Relaxed surfaces of Co2VAl (Fm-3m)

Miller indices refer to the conventional cell with roughly a = 5.7 Å. A slab's termination, or an adsorbate's site, needn't be the most stable one. Unless it was free, the lattice is the bulk crystal's, which may come from another functional.

A (111) slab (8 Al, 16 Co and 8 V atoms, net moment 12.1 μB), relaxed in r2SCAN with the first 10 atoms held:
32
Lattice="4.0444 0 0 0 7.0052 0 0 0 27.7691" pbc="T T F"
Co 2.022 1.168 12.233
Co 0 4.67 12.233
Al 0 0 13.059
Al 2.022 3.503 13.059
Co 0 2.335 13.885
Co 2.022 5.838 13.885
V 2.022 1.168 14.71
V 0 4.67 14.71
Co 0 0 15.536
Co 2.022 3.503 15.536
Co 0 4.61 7.4
V 0 0.049 8.177
V 2.022 3.462 8.256
Co 2.022 5.779 8.881
Co 0 2.339 9.01
Al 2.022 1.124 9.691
Al 0 4.696 9.788
Co 0 0.013 10.601
Co 2.022 3.481 10.559
V 0 2.331 11.417
V 2.022 5.847 11.399
Al 2.022 5.837 16.336
Al 0 2.335 16.375
Co 2.022 1.156 17.162
Co 0 4.682 17.151
V 2.022 3.494 18.023
V 0 0.019 18.105
Co 2.022 5.839 18.708
Co 0 2.34 18.822
Al 2.022 1.103 19.615
Al 0 4.758 19.614
Co 2.022 3.509 20.265
